Relaxed point defects in Hf5Si3 (P63/mcm)

Each is one defect in a periodic cell, named by the atoms that it adds and removes. Nearby atoms may have rearranged, and its site needn't be the most stable one. Unless it was free, the lattice is the bulk crystal's, which may come from another functional.

One interstitial N atom (Hf30NSi18), relaxed in r2SCAN with the lattice free:
49
Lattice="7.8487 0 5.4799 -3.9243 6.7972 5.4799 -3.9243 -6.7972 5.4799" pbc="T T T"
Hf -2.939 -5.095 4.12
Si -1.537 -2.668 4.109
Hf 0.982 -1.717 4.125
Hf -1.974 -0.01 4.125
Si 3.066 -0.01 4.109
Hf 5.868 -0.01 4.12
Hf 0.982 1.696 4.125
Si -1.537 2.647 4.109
Hf -2.939 5.074 4.12
Hf -0.027 -4.556 5.489
Hf -3.927 -2.304 5.489
Hf 3.945 -2.262 5.489
Hf 3.945 2.242 5.489
Hf -3.927 2.283 5.489
Hf -0.027 4.535 5.489
Si 1.552 -2.704 6.817
Si -3.113 -0.01 6.817
Si 1.552 2.683 6.817
Si -2.39 -4.145 6.871
Hf -0.956 -1.661 6.9
Hf 1.903 -0.01 6.9
Si 4.771 -0.01 6.871
Hf -0.956 1.64 6.9
Hf 6.857 1.702 6.859
Si -2.39 4.124 6.871
Hf -1.95 6.787 6.859
Hf -0.003 -4.514 8.229
Hf -3.903 -2.262 8.229
Hf 3.897 -2.262 8.229
N -0.003 -0.01 8.229
Hf -3.903 2.241 8.229
Hf 3.897 2.241 8.229
Hf -0.003 4.493 8.229
Si 2.384 -4.145 9.588
Si -1.558 -2.704 9.642
Hf 0.95 -1.661 9.559
Si -4.777 -0.01 9.588
Hf -1.909 -0.01 9.559
Si 3.107 -0.01 9.642
Hf 0.95 1.64 9.559
Si -1.558 2.683 9.642
Si 2.384 4.124 9.588
Si 1.531 -2.668 12.35
Hf -0.988 -1.717 12.334
Si -3.072 -0.01 12.35
Hf 1.968 -0.01 12.334
Hf -0.988 1.696 12.334
Si 1.531 2.647 12.35
Hf 2.933 5.074 12.339

One interstitial H atom (HHf20Si12), relaxed in r2SCAN with the lattice free:
33
Lattice="3.9303 6.8074 0 3.9303 -6.8074 0 0 0 -10.9657" pbc="T T T"
Hf 1.966 -0.045 -9.637
Si 4.769 -0.045 -9.635
Hf 6.841 1.679 -9.637
Si 1.509 2.611 -9.635
Si 5.439 4.107 -9.635
Hf 2.91 5.039 -9.637
Hf 3.906 -2.314 -8.261
Hf 3.906 2.224 -8.261
Si 3.038 -0.045 -6.893
Hf 5.824 -0.045 -6.9
Hf 0.981 1.698 -6.9
Si 6.305 2.608 -6.893
Si 2.374 4.11 -6.893
Hf 4.912 5.02 -6.9
Hf 3.906 -2.314 -5.521
Hf 3.906 2.224 -5.521
H 3.906 6.763 -5.521
Si 4.773 -0.045 -4.15
Si 1.507 2.608 -4.15
Si 5.437 4.11 -4.15
Hf 1.987 -0.045 -4.143
Hf 6.83 1.698 -4.143
Hf 2.9 5.02 -4.143
Hf 3.906 -2.314 -2.782
Hf 3.906 2.224 -2.782
Si 3.043 -0.045 -1.408
Hf 5.845 -0.045 -1.406
Hf 0.971 1.679 -1.406
Si 6.302 2.611 -1.408
Si 2.372 4.107 -1.408
Hf 4.901 5.039 -1.406
Hf 3.906 -2.314 -0.039
Hf 3.906 2.224 -0.039
